Relaxed structures from a DFT study of an O vacancy near the interface of SiO2 on Si0.5Ge0.5(001) strained to Si

They can include metastable forms and reference structures, such as a clean host or a free molecule. Learned potentials proposed many of the starting structures, and made any amorphous part.

A reaction's end (Ge44H8O68Si89), relaxed in r2SCAN:
209
Lattice="10.8886 0 0 0 10.8886 0 0.5626 0.159 30.5215" pbc="T T T"
O 2.863 8.168 0.128
O 8.379 2.674 0.252
Si 4.413 4.144 0.64
Si 1.693 7.091 0.582
Si 3.936 9.329 0.618
Si 1.322 1.259 0.716
Si 9.148 9.11 0.746
Si 7.289 1.545 0.767
Si 9.446 3.792 0.837
Si 7.506 7.359 0.758
Si 2.805 5.4 1.861
Ge 5.623 8.241 1.936
Si 8.314 5.505 1.996
Ge 0.145 8.237 1.965
Si 2.815 10.887 2.002
Ge 5.73 2.802 2.061
Si 8.288 10.827 2.118
Ge 0.106 2.65 2.179
Ge 4.207 6.775 3.3
Ge 4.219 1.396 3.363
Si 1.536 4.098 3.395
Ge 9.715 6.801 3.43
Si 1.493 9.563 3.43
Si 7.026 4.171 3.478
Si 6.881 9.564 3.481
Ge 9.623 1.278 3.56
Si 2.88 8.185 4.741
Si 2.889 2.779 4.789
Ge 5.556 5.449 4.83
Si 8.307 8.205 4.793
Si 8.325 2.776 4.859
Ge 0.175 5.409 4.853
Ge 0.149 10.822 4.929
Ge 5.535 10.908 4.871
Ge 1.55 1.398 6.225
Ge 6.964 1.407 6.249
Si 4.192 4.102 6.237
Ge 1.572 6.829 6.215
Ge 6.974 6.839 6.222
Si 4.157 9.522 6.218
Si 9.668 4.08 6.26
Si 9.611 9.5 6.272
Si 2.869 5.438 7.65
Si 8.302 5.424 7.617
Ge 0.151 8.184 7.637
Ge 5.579 8.229 7.635
Si 2.842 10.868 7.624
Si 8.29 10.881 7.648
Ge 0.162 2.757 7.669
Ge 5.584 2.791 7.653
Ge 4.18 1.377 9.01
Ge 9.649 6.784 9.027
Si 1.51 9.544 9.042
Ge 9.635 1.366 9.069
Si 1.544 4.097 9.062
Si 6.983 4.114 9.055
Ge 4.206 6.829 9.065
Si 6.947 9.565 9.058
Si 2.886 2.755 10.449
Si 8.304 8.185 10.395
Ge 5.55 10.918 10.446
Si 8.301 2.776 10.47
Ge 5.607 5.436 10.473
Ge 11.025 5.404 10.457
Si 2.854 8.234 10.453
Ge 11.026 10.855 10.475
Ge 1.535 6.804 11.841
Si 9.597 9.498 11.819
Ge 1.563 1.362 11.858
Ge 6.913 1.426 11.876
Si 4.223 4.087 11.862
Si 9.648 4.091 11.886
Ge 7.016 6.829 11.871
Si 4.162 9.61 11.858
Ge 11.057 2.738 13.24
Si 2.906 5.431 13.238
Ge 10.961 8.14 13.216
Ge 5.595 8.282 13.171
Si 8.222 10.829 13.171
Si 8.334 5.432 13.316
Ge 5.559 2.816 13.378
Si 2.862 10.909 13.356
Ge 9.606 1.271 14.502
Si 1.575 4.082 14.616
Ge 4.271 6.89 14.576
Si 1.455 9.448 14.587
Si 6.91 9.565 14.661
Si 6.998 4.161 14.772
Ge 9.649 6.807 14.778
Ge 4.171 1.443 14.854
Si 10.931 10.75 15.87
Si 8.373 2.667 15.976
Si 2.807 8.135 15.978
Ge 11.158 5.392 16.079
Ge 5.774 5.761 16.111
Si 8.26 8.271 16.076
Si 3.003 3.076 16.221
Ge 5.616 10.901 16.179
O 1.082 0.899 16.599
Si 10.083 3.627 17.243
Si 4.064 4.807 17.337
Si 3.974 9.602 17.35
Si 7.307 1.176 17.436
Si 1.993 6.423 17.38
Si 9.446 9.769 17.373
Si 0.81 2.027 17.73
O 2.302 2.687 17.712
Ge 6.944 7.207 17.759
H 3.048 10.544 18.038
O 8.412 10.94 17.962
H 9.644 4.016 18.596
O 4.904 4.125 18.599
O 10.119 8.902 18.607
O 6.69 2.08 18.658
O 1.216 7.044 18.713
Si 5.331 8.558 18.884
O 0.351 1.257 19.077
Si 6.208 3.487 19.32
O 7.477 4.513 19.376
O 9.62 6.386 19.404
Si 10.725 7.592 19.374
Si 8.027 6.04 19.615
O 5.946 9.83 19.745
H 3.166 4.877 19.955
H 2.683 5.439 19.96
O 4.716 7.52 20.014
Si 10.913 1.204 20.654
O 5.737 3.175 20.821
O 11.107 8.079 20.872
O 9.315 1.102 20.978
O 7.793 6.339 21.212
Si 5.631 10.384 21.241
O 0.701 10.726 21.22
O 4.675 0.792 21.277
O 0.615 2.552 21.295
O 3.204 2.917 21.584
Si 4.542 7.641 21.629
Si 4.697 2.348 21.731
Si 10.95 9.366 21.837
O 7.035 10.82 21.893
O 3.036 7.184 22.002
O 4.873 9.182 22.037
Si 8.605 0.16 22.106
O 1.518 4.897 22.097
O 9.36 9.615 22.074
Si 1.742 3.276 22.189
O 5.553 6.676 22.431
Si 7.052 6.119 22.645
Si 2.353 6.024 22.905
O 7.024 4.556 23.096
O 5.259 2.526 23.241
O 0.796 9.096 23.241
O 8.811 0.848 23.548
O 3.541 5.207 23.639
O 1.543 2.705 23.683
O 7.734 6.965 23.851
O 1.439 6.694 24.049
Si 6.268 3.491 24.066
H 2 3.132 24.415
Si 0.694 8.062 24.474
O 10.053 7.71 24.767
O 7.298 2.546 24.87
Si 8.153 1.177 24.979
O 5.419 4.327 25.168
Si 3.997 5.082 25.175
Si 8.601 7.207 25.197
O 7.217 10.808 25.436
O 2.821 4.18 25.845
O 4.119 6.544 25.837
O 1.353 8.707 25.781
O 9.378 1.429 26.004
O 8.72 5.802 26.013
O 7.978 8.361 26.16
O 5.459 8.836 26.218
Si 6.909 9.554 26.424
H 2.885 10.62 26.408
O 0.804 2.689 26.678
Si 4.577 7.658 26.921
Si 2.175 9.457 26.951
Si 10.194 2.231 27.138
Si 2.083 3.559 27.142
O 9.385 3.603 27.474
Si 8.995 5.183 27.485
O 3.261 8.378 27.535
O 3.158 2.608 27.879
O 5.308 4.177 27.929
O 6.949 10.167 27.932
O 5.449 6.858 28.04
O 1.671 4.782 28.104
O 1.139 9.965 28.09
O 5.441 1.47 28.242
O 10.221 6.029 28.161
O 7.638 5.352 28.344
O 10.375 1.187 28.37
Si 4.617 2.83 28.533
Si 6.053 5.463 28.609
Si 6.191 0.237 28.995
Si 0.606 5.542 29.049
Si 11.044 10.775 29.086
O 9.932 9.754 29.69
O 1.411 6.742 29.778
H 7.771 7.286 29.848
O 5.107 10.23 29.807
O 7.27 0.912 29.984
O 4.481 3.121 30.122
O 10.916 4.484 30.114
H 2.458 2.319 30.24
O 5.782 5.392 30.213
O 0.956 0.356 30.404

A reaction's end (Ge44H8O68Si89), relaxed in r2SCAN:
209
Lattice="10.8886 0 0 0 10.8886 0 0.5626 0.159 30.5215" pbc="T T T"
O 2.855 8.171 0.144
O 8.369 2.678 0.257
Si 4.389 4.152 0.633
Si 1.686 7.093 0.595
Si 3.923 9.334 0.637
Si 1.309 1.254 0.714
Si 7.274 1.552 0.769
Si 9.438 3.794 0.843
Si 7.489 7.364 0.764
Si 9.132 9.114 0.75
Si 2.794 5.404 1.875
Si 8.301 5.508 1.997
Ge 0.13 8.24 1.969
Ge 5.611 8.244 1.951
Si 2.8 10.892 2.013
Ge 5.71 2.808 2.055
Si 8.272 10.832 2.123
Ge 0.095 2.646 2.184
Ge 4.195 6.778 3.314
Ge 4.207 1.402 3.369
Si 1.523 4.097 3.403
Ge 9.7 6.804 3.433
Si 1.478 9.566 3.437
Si 7.009 4.174 3.477
Si 6.87 9.568 3.493
Ge 9.609 1.279 3.568
Si 2.879 2.781 4.799
Ge 5.547 5.449 4.839
Si 2.865 8.192 4.75
Si 8.297 8.206 4.802
Ge 5.522 0.025 4.88
Si 8.309 2.781 4.863
Ge 0.159 5.412 4.858
Ge 0.137 10.824 4.938
Ge 1.539 1.399 6.235
Si 4.185 4.102 6.248
Ge 1.553 6.837 6.221
Ge 6.964 6.84 6.232
Si 4.144 9.528 6.228
Ge 6.951 1.413 6.259
Si 9.652 4.085 6.267
Si 9.603 9.5 6.28
Si 2.854 5.444 7.645
Si 8.29 5.426 7.632
Ge 5.567 8.232 7.641
Si 2.832 10.874 7.64
Si 8.282 10.882 7.649
Ge 0.148 2.761 7.674
Ge 5.576 2.794 7.672
Ge 11.028 8.19 7.658
Ge 4.171 1.38 9.033
Ge 9.634 6.788 9.046
Ge 9.623 1.365 9.073
Si 1.535 4.105 9.059
Si 6.977 4.116 9.079
Ge 4.187 6.83 9.062
Si 1.501 9.553 9.063
Si 6.941 9.569 9.059
Si 8.284 8.193 10.41
Si 2.875 2.776 10.457
Si 8.297 2.764 10.488
Ge 5.581 5.443 10.477
Ge 11.019 5.401 10.463
Si 2.852 8.236 10.464
Ge 5.555 10.917 10.459
Ge 11.017 10.873 10.494
Ge 1.531 6.803 11.844
Si 9.581 9.513 11.827
Ge 1.554 1.397 11.871
Ge 6.904 1.422 11.907
Si 4.215 4.091 11.885
Si 9.658 4.073 11.895
Ge 6.971 6.841 11.877
Si 4.177 9.6 11.867
Ge 10.95 8.145 13.199
Ge 5.579 8.284 13.24
Si 8.216 10.828 13.212
Ge 11.07 2.758 13.307
Si 2.904 5.446 13.259
Si 8.286 5.399 13.259
Si 2.891 10.943 13.32
Ge 5.542 2.813 13.408
Ge 9.587 1.286 14.547
Si 1.469 9.504 14.5
Ge 4.228 6.894 14.645
Si 1.607 4.128 14.684
Ge 9.576 6.784 14.672
Si 6.906 9.577 14.731
Si 6.988 4.169 14.783
Ge 4.162 1.434 14.896
Si 10.962 10.736 15.835
Si 2.769 8.249 15.948
Si 8.325 2.659 16.035
Ge 11.03 5.425 16.012
Ge 5.753 5.753 16.141
Si 8.263 8.192 16.063
Si 3.014 3.063 16.303
Ge 5.631 10.936 16.278
O 1.086 0.883 16.607
Si 10.07 3.636 17.221
Si 1.678 6.67 17.264
Si 9.532 9.644 17.307
Si 3.991 9.591 17.399
Si 4.547 4.334 17.486
H 2.764 5.691 17.488
Si 7.431 1.091 17.564
Si 0.767 2.015 17.722
O 2.244 2.7 17.756
Ge 6.988 7.127 17.792
O 8.506 10.792 17.859
O 5.78 3.369 18.005
H 3.094 10.509 18.159
H 9.726 4.067 18.585
O 10.1 8.893 18.65
H 3.974 4.858 18.749
O 1.172 7.136 18.75
Si 5.386 8.512 18.89
O 11.159 1.232 19.048
O 7.3 1.754 19.072
Si 6.644 3.208 19.357
O 9.653 6.397 19.528
Si 10.708 7.634 19.468
O 7.724 4.404 19.559
Si 8.079 5.992 19.693
O 6.006 9.805 19.723
O 4.775 7.504 20.046
Si 10.905 1.251 20.64
O 5.698 3.213 20.651
O 11.119 8.139 20.946
O 9.33 1.179 21.039
O 4.7 0.821 21.158
O 0.638 2.63 21.174
O 7.743 6.39 21.244
Si 5.663 10.414 21.191
O 0.71 10.796 21.246
O 3.22 2.955 21.483
Si 4.706 2.376 21.612
Si 4.562 7.691 21.646
O 1.585 4.986 21.898
Si 10.959 9.446 21.883
O 7.038 10.879 21.88
O 3.039 7.283 21.996
O 4.896 9.239 22.016
Si 8.603 0.216 22.129
Si 1.762 3.363 22.06
O 9.364 9.676 22.095
O 5.528 6.729 22.507
Si 7.025 6.154 22.682
Si 2.327 6.089 22.821
O 5.274 2.551 23.12
O 7.004 4.582 23.096
O 0.788 9.19 23.299
O 8.782 0.882 23.582
O 1.512 2.846 23.566
O 3.471 5.253 23.604
O 1.343 6.71 23.935
O 7.722 6.98 23.887
Si 6.223 3.5 24.028
H 1.963 3.259 24.311
Si 0.672 8.081 24.465
O 10.029 7.764 24.782
O 7.222 2.552 24.869
Si 8.099 1.199 25.001
O 5.335 4.315 25.112
Si 3.933 5.106 25.135
Si 8.592 7.233 25.226
O 7.176 10.817 25.447
O 2.755 4.207 25.807
O 4.082 6.554 25.825
O 1.376 8.63 25.792
O 9.309 1.46 26.039
O 8.732 5.826 26.035
O 7.96 8.377 26.192
O 5.437 8.834 26.209
Si 6.878 9.562 26.435
H 2.849 10.602 26.389
O 0.774 2.687 26.66
Si 4.557 7.657 26.914
Si 2.159 9.437 26.952
Si 2.049 3.569 27.114
Si 10.169 2.244 27.152
O 9.385 3.626 27.504
Si 8.99 5.204 27.509
O 3.258 8.384 27.557
O 3.143 2.631 27.84
O 5.31 4.176 27.915
O 6.912 10.172 27.942
O 5.435 6.853 28.023
O 1.639 4.783 28.088
O 1.107 9.952 28.073
O 10.206 6.053 28.198
O 5.407 1.473 28.25
O 10.368 1.192 28.376
O 7.626 5.367 28.355
Si 4.593 2.842 28.519
Si 6.039 5.466 28.604
Si 6.165 0.248 29.006
Si 0.6 5.544 29.06
Si 11.031 10.772 29.083
O 9.914 9.76 29.694
O 1.421 6.735 29.784
O 5.089 10.243 29.829
H 7.745 7.298 29.855
O 7.253 0.928 29.981
O 4.441 3.144 30.105
O 10.919 4.482 30.126
H 2.441 2.316 30.238
O 5.756 5.4 30.206
O 0.96 0.342 30.395

A reaction's end (Ge44H8O68Si89), relaxed in r2SCAN:
209
Lattice="10.8886 0 0 0 10.8886 0 0.5626 0.159 30.5215" pbc="T T T"
O 2.861 8.165 0.127
O 8.376 2.672 0.25
Si 4.409 4.141 0.638
Si 1.691 7.088 0.581
Si 3.935 9.326 0.617
Si 1.32 1.255 0.712
Si 9.145 9.108 0.744
Si 7.286 1.544 0.766
Si 9.444 3.79 0.835
Si 7.504 7.356 0.756
Si 2.802 5.397 1.86
Ge 5.621 8.237 1.935
Si 8.312 5.503 1.995
Ge 0.143 8.235 1.963
Si 2.813 10.884 1.999
Ge 5.728 2.799 2.059
Si 8.285 10.825 2.116
Ge 0.103 2.645 2.176
Ge 4.204 6.772 3.298
Ge 4.217 1.393 3.362
Si 1.533 4.093 3.392
Ge 9.712 6.799 3.428
Si 1.491 9.561 3.428
Si 7.023 4.169 3.477
Si 6.878 9.56 3.48
Ge 9.62 1.274 3.559
Si 2.877 8.182 4.739
Si 2.886 2.776 4.788
Ge 5.553 5.445 4.83
Si 8.305 8.202 4.792
Si 8.322 2.773 4.858
Ge 0.172 5.405 4.851
Ge 0.146 10.818 4.928
Ge 5.532 10.905 4.87
Ge 1.548 1.394 6.223
Ge 6.961 1.404 6.248
Si 4.189 4.098 6.237
Ge 1.569 6.826 6.214
Ge 6.971 6.836 6.22
Si 4.154 9.518 6.216
Si 9.665 4.077 6.258
Si 9.608 9.497 6.271
Si 2.866 5.434 7.649
Si 8.298 5.42 7.615
Ge 0.148 8.18 7.636
Ge 5.576 8.225 7.633
Si 2.838 10.864 7.623
Si 8.286 10.877 7.647
Ge 0.159 2.754 7.667
Ge 5.581 2.786 7.652
Ge 4.177 1.372 9.009
Ge 9.647 6.779 9.026
Si 1.507 9.541 9.041
Ge 9.632 1.363 9.068
Si 1.54 4.093 9.061
Si 6.98 4.11 9.054
Ge 4.203 6.826 9.063
Si 6.943 9.561 9.057
Si 2.883 2.751 10.447
Si 8.3 8.181 10.392
Ge 5.545 10.912 10.448
Si 8.3 2.774 10.469
Ge 5.604 5.432 10.471
Ge 11.021 5.398 10.458
Si 2.85 8.23 10.452
Ge 11.022 10.852 10.474
Ge 1.533 6.799 11.84
Si 9.595 9.492 11.815
Ge 1.559 1.359 11.856
Ge 6.911 1.423 11.871
Si 4.219 4.083 11.86
Si 9.643 4.088 11.892
Ge 7.013 6.826 11.869
Si 4.156 9.603 11.862
Ge 11.056 2.735 13.244
Si 2.903 5.426 13.238
Ge 10.957 8.133 13.214
Ge 5.59 8.272 13.173
Si 8.219 10.823 13.165
Si 8.328 5.432 13.32
Ge 5.559 2.813 13.371
Si 2.853 10.906 13.357
Ge 9.604 1.262 14.497
Si 1.574 4.082 14.622
Ge 4.269 6.878 14.582
Si 1.447 9.441 14.588
Si 6.905 9.562 14.655
Ge 4.169 1.444 14.844
Si 6.99 4.16 14.772
Ge 9.649 6.804 14.782
Si 10.916 10.736 15.873
Si 8.371 2.664 15.962
Si 2.806 8.13 15.975
Ge 11.155 5.389 16.09
Ge 5.763 5.747 16.131
Si 8.254 8.272 16.074
Si 3.014 3.079 16.22
Ge 5.607 10.899 16.167
O 1.073 0.875 16.604
Si 10.08 3.611 17.236
Si 3.97 9.601 17.344
Si 7.287 1.188 17.418
Si 4.046 4.816 17.375
Si 1.981 6.439 17.393
Si 9.421 9.778 17.381
Si 0.814 2.013 17.726
O 2.316 2.65 17.696
Ge 6.942 7.21 17.754
H 3.044 10.542 18.034
O 8.389 10.956 17.959
O 6.644 2.109 18.614
H 9.622 3.988 18.586
O 10.076 8.921 18.631
O 4.85 4.161 18.673
O 1.203 7.106 18.699
Si 5.331 8.56 18.877
O 0.365 1.27 19.09
Si 6.186 3.501 19.323
H 1.649 4.27 19.288
O 7.46 4.522 19.36
O 9.621 6.382 19.391
Si 10.706 7.609 19.375
H 1.097 4.63 19.628
Si 8.025 6.043 19.608
O 5.941 9.832 19.74
O 4.72 7.516 20.003
Si 10.918 1.196 20.663
O 5.774 3.149 20.832
O 11.084 8.069 20.882
O 9.318 1.096 20.974
O 7.802 6.331 21.208
Si 5.631 10.381 21.239
O 0.699 10.709 21.215
O 4.671 0.785 21.286
O 0.617 2.525 21.341
O 3.221 2.925 21.541
Si 4.55 7.636 21.618
Si 4.705 2.344 21.727
Si 10.943 9.36 21.844
O 7.035 10.821 21.888
O 3.043 7.18 21.985
O 4.881 9.174 22.033
Si 8.604 0.164 22.107
O 1.552 4.894 22.059
O 9.357 9.617 22.091
Si 1.77 3.272 22.18
O 5.559 6.668 22.419
Si 7.057 6.113 22.64
Si 2.361 6.022 22.888
O 7.027 4.552 23.096
O 5.245 2.534 23.245
O 0.795 9.092 23.246
O 8.804 0.862 23.544
O 3.546 5.213 23.637
O 1.609 2.724 23.686
O 7.736 6.962 23.846
O 1.431 6.682 24.025
Si 6.262 3.494 24.067
H 2.071 3.165 24.407
Si 0.695 8.048 24.47
O 10.055 7.699 24.769
O 7.287 2.545 24.875
Si 8.149 1.18 24.978
O 5.421 4.338 25.168
Si 3.997 5.09 25.174
Si 8.6 7.203 25.196
O 7.217 10.806 25.433
O 2.824 4.185 25.845
O 4.113 6.552 25.837
O 1.363 8.679 25.78
O 9.375 1.431 26.002
O 8.713 5.799 26.013
O 7.978 8.36 26.156
O 5.46 8.837 26.217
Si 6.91 9.553 26.422
H 2.873 10.614 26.396
O 0.802 2.691 26.674
Si 4.578 7.661 26.922
Si 2.172 9.449 26.946
Si 10.193 2.232 27.136
Si 2.081 3.56 27.138
O 9.383 3.602 27.475
Si 8.992 5.181 27.485
O 3.265 8.383 27.541
O 3.156 2.608 27.875
O 5.307 4.175 27.928
O 6.95 10.167 27.929
O 5.449 6.856 28.038
O 1.669 4.782 28.102
O 1.129 9.957 28.079
O 5.436 1.466 28.241
O 10.219 6.029 28.16
O 7.636 5.35 28.347
O 10.375 1.185 28.367
Si 4.615 2.828 28.531
Si 6.051 5.461 28.609
Si 6.19 0.235 28.993
Si 0.604 5.541 29.047
Si 11.042 10.771 29.08
O 9.929 9.753 29.688
O 1.409 6.74 29.776
H 7.768 7.284 29.846
O 5.107 10.226 29.805
O 7.267 0.912 29.982
O 4.478 3.119 30.12
O 10.914 4.482 30.112
H 2.455 2.319 30.24
O 5.777 5.39 30.212
O 0.962 0.35 30.395

A reaction's end (Ge44H8O68Si89), relaxed in r2SCAN:
209
Lattice="10.8886 0 0 0 10.8886 0 0.5626 0.159 30.5215" pbc="T T T"
O 2.853 8.168 0.143
O 8.367 2.676 0.256
Si 4.387 4.148 0.631
Si 1.684 7.09 0.594
Si 3.921 9.332 0.636
Si 1.307 1.252 0.713
Si 7.272 1.55 0.769
Si 9.436 3.792 0.843
Si 7.487 7.361 0.763
Si 9.13 9.112 0.751
Si 2.792 5.401 1.873
Ge 5.609 8.242 1.95
Si 8.298 5.506 1.997
Ge 0.128 8.238 1.969
Si 2.797 10.89 2.012
Ge 5.708 2.806 2.054
Si 8.269 10.83 2.123
Ge 0.091 2.643 2.183
Ge 4.192 6.776 3.313
Ge 4.204 1.4 3.368
Si 1.521 4.095 3.402
Ge 9.697 6.802 3.432
Si 1.475 9.565 3.436
Si 7.006 4.172 3.476
Si 6.867 9.566 3.492
Ge 9.605 1.277 3.568
Si 2.862 8.19 4.749
Si 2.876 2.78 4.798
Ge 5.544 5.448 4.838
Si 8.294 8.204 4.801
Si 8.306 2.779 4.863
Ge 0.157 5.41 4.856
Ge 0.134 10.822 4.937
Ge 5.519 10.912 4.88
Ge 1.536 1.398 6.234
Si 4.182 4.101 6.247
Ge 1.55 6.835 6.22
Ge 6.961 6.838 6.231
Si 4.141 9.526 6.227
Ge 6.949 1.412 6.258
Si 9.65 4.083 6.266
Si 9.6 9.498 6.28
Si 2.852 5.443 7.644
Si 8.287 5.425 7.631
Ge 5.565 8.231 7.641
Si 2.829 10.872 7.639
Si 8.279 10.881 7.649
Ge 0.146 2.76 7.673
Ge 5.573 2.792 7.671
Ge 11.025 8.188 7.657
Ge 4.168 1.378 9.031
Ge 9.632 6.786 9.045
Ge 9.621 1.364 9.072
Si 1.532 4.104 9.058
Si 6.974 4.114 9.077
Ge 4.184 6.829 9.061
Si 1.499 9.552 9.062
Si 6.938 9.568 9.059
Si 8.282 8.191 10.409
Si 2.872 2.775 10.455
Si 8.294 2.763 10.487
Ge 5.578 5.441 10.475
Ge 11.017 5.4 10.462
Si 2.849 8.235 10.463
Ge 5.552 10.915 10.457
Ge 11.014 10.872 10.493
Ge 1.529 6.801 11.843
Si 9.579 9.511 11.826
Ge 1.552 1.396 11.87
Ge 6.902 1.421 11.905
Si 4.213 4.09 11.883
Si 9.656 4.072 11.893
Ge 6.969 6.84 11.875
Si 4.175 9.599 11.867
Ge 10.949 8.144 13.198
Ge 5.577 8.283 13.239
Si 8.213 10.827 13.209
Ge 11.068 2.757 13.305
Si 2.903 5.444 13.258
Si 8.284 5.399 13.257
Si 2.889 10.943 13.319
Ge 5.54 2.812 13.406
Ge 9.585 1.284 14.544
Si 1.468 9.502 14.5
Ge 4.227 6.892 14.644
Si 1.605 4.126 14.683
Ge 9.573 6.783 14.67
Si 6.904 9.576 14.73
Si 6.987 4.168 14.781
Ge 4.159 1.435 14.896
Si 10.96 10.735 15.833
Si 2.769 8.246 15.948
Si 8.324 2.657 16.032
Ge 11.028 5.424 16.009
Ge 5.753 5.752 16.14
Si 8.261 8.191 16.062
Si 3.013 3.064 16.304
Ge 5.628 10.936 16.276
O 1.083 0.885 16.602
Si 10.068 3.637 17.219
Si 1.676 6.668 17.264
Si 9.53 9.643 17.306
Si 3.989 9.591 17.398
Si 4.546 4.335 17.486
H 2.757 5.685 17.49
Si 7.43 1.091 17.561
Si 0.764 2.014 17.721
O 2.242 2.698 17.757
Ge 6.987 7.126 17.792
O 8.505 10.791 17.856
O 5.775 3.367 18.008
H 3.089 10.509 18.156
H 9.723 4.068 18.582
O 10.097 8.894 18.649
H 3.973 4.864 18.746
O 1.17 7.137 18.748
Si 5.384 8.512 18.889
O 11.154 1.229 19.045
O 7.299 1.753 19.069
Si 6.642 3.206 19.357
O 9.651 6.397 19.528
Si 10.706 7.634 19.467
O 7.722 4.403 19.557
Si 8.078 5.991 19.692
O 6.004 9.805 19.721
O 4.774 7.504 20.045
Si 10.905 1.251 20.637
O 5.7 3.21 20.654
O 11.117 8.14 20.945
O 9.331 1.183 21.041
O 4.695 0.818 21.157
O 0.642 2.631 21.166
O 7.741 6.387 21.244
Si 5.662 10.414 21.19
O 0.709 10.796 21.244
O 3.222 2.957 21.486
Si 4.706 2.373 21.613
Si 4.563 7.691 21.646
O 1.586 4.988 21.891
Si 10.957 9.447 21.881
O 7.038 10.884 21.875
O 3.039 7.286 21.997
O 4.9 9.238 22.017
Si 8.602 0.219 22.128
Si 1.761 3.366 22.056
O 9.362 9.679 22.093
O 5.527 6.725 22.506
Si 7.023 6.15 22.681
Si 2.324 6.09 22.818
O 5.276 2.544 23.121
O 7.002 4.578 23.097
O 0.786 9.191 23.298
O 8.779 0.882 23.583
O 1.505 2.851 23.562
O 3.466 5.253 23.604
O 1.336 6.709 23.93
O 7.72 6.977 23.887
Si 6.221 3.497 24.029
H 1.955 3.264 24.307
Si 0.668 8.081 24.462
O 10.025 7.768 24.78
O 7.22 2.551 24.873
Si 8.097 1.197 25.002
O 5.33 4.311 25.11
Si 3.929 5.105 25.134
Si 8.591 7.231 25.226
O 7.174 10.815 25.447
O 2.751 4.208 25.806
O 4.082 6.552 25.823
O 1.376 8.625 25.789
O 9.308 1.457 26.04
O 8.734 5.824 26.034
O 7.955 8.373 26.193
O 5.434 8.834 26.211
Si 6.876 9.559 26.436
H 2.846 10.598 26.39
O 0.772 2.684 26.66
Si 4.554 7.655 26.914
Si 2.156 9.432 26.951
Si 2.047 3.567 27.113
Si 10.167 2.242 27.152
O 9.383 3.624 27.504
Si 8.99 5.202 27.508
O 3.255 8.379 27.558
O 3.143 2.628 27.837
O 5.31 4.173 27.913
O 6.912 10.169 27.943
O 5.432 6.851 28.023
O 1.638 4.779 28.09
O 1.102 9.947 28.071
O 5.406 1.47 28.248
O 10.205 6.05 28.198
O 10.366 1.19 28.377
O 7.624 5.366 28.352
Si 4.592 2.84 28.517
Si 6.038 5.463 28.603
Si 6.163 0.245 29.006
Si 0.598 5.542 29.061
Si 11.029 10.769 29.082
O 9.912 9.758 29.695
O 1.419 6.733 29.784
O 5.087 10.241 29.828
H 7.744 7.295 29.854
O 7.251 0.926 29.982
O 4.44 3.141 30.103
O 10.917 4.48 30.128
H 2.438 2.316 30.238
O 5.756 5.396 30.205
O 0.961 0.339 30.392
